Relaxed crystal structures

Sr3Fe2(SeO3)6 (R-3c), relaxed in r2SCAN+U:
{"group": "R-3c", "cell": {"a": 8.823, "c": 39.382}, "sites": [["Sr", "18e", 0.4124, 0, 0.25], ["Fe", "6a", 0, 0, 0.25], ["Fe", "6b", 0, 0, 0], ["Se", "36f", 0.0019, 0.2859, 0.8043], ["O", "36f", 0.0386, 0.1973, 0.0313], ["O", "36f", 0.0619, 0.2379, 0.3882], ["O", "36f", 0.0968, 0.2141, 0.2194]]}

Ca3Fe2Si4O14 (P21/c), relaxed in r2SCAN+U:
{"group": "P2_1/c", "cell": {"a": 7.206, "b": 8.888, "c": 9.023, "beta": 101.57}, "sites": [["Ca", "4e", 0.1703, 0.2172, 0.0538], ["Ca", "2d", 0.5, 0.5, 0], ["Fe", "4e", 0.2752, 0.5973, 0.3162], ["Si", "4e", 0.4502, 0.6619, 0.6422], ["Si", "4e", 0.1177, 0.5566, 0.7727], ["O", "4e", 0.2773, 0.5475, 0.662], ["O", "4e", 0.6306, 0.6168, 0.7707], ["O", "4e", 0.4926, 0.6523, 0.4719], ["O", "4e", 0.3765, 0.8319, 0.6539], ["O", "4e", 0.9247, 0.5282, 0.6473], ["O", "4e", 0.1799, 0.4256, -0.1043], ["O", "4e", 0.115, 0.7246, 0.8429]]}
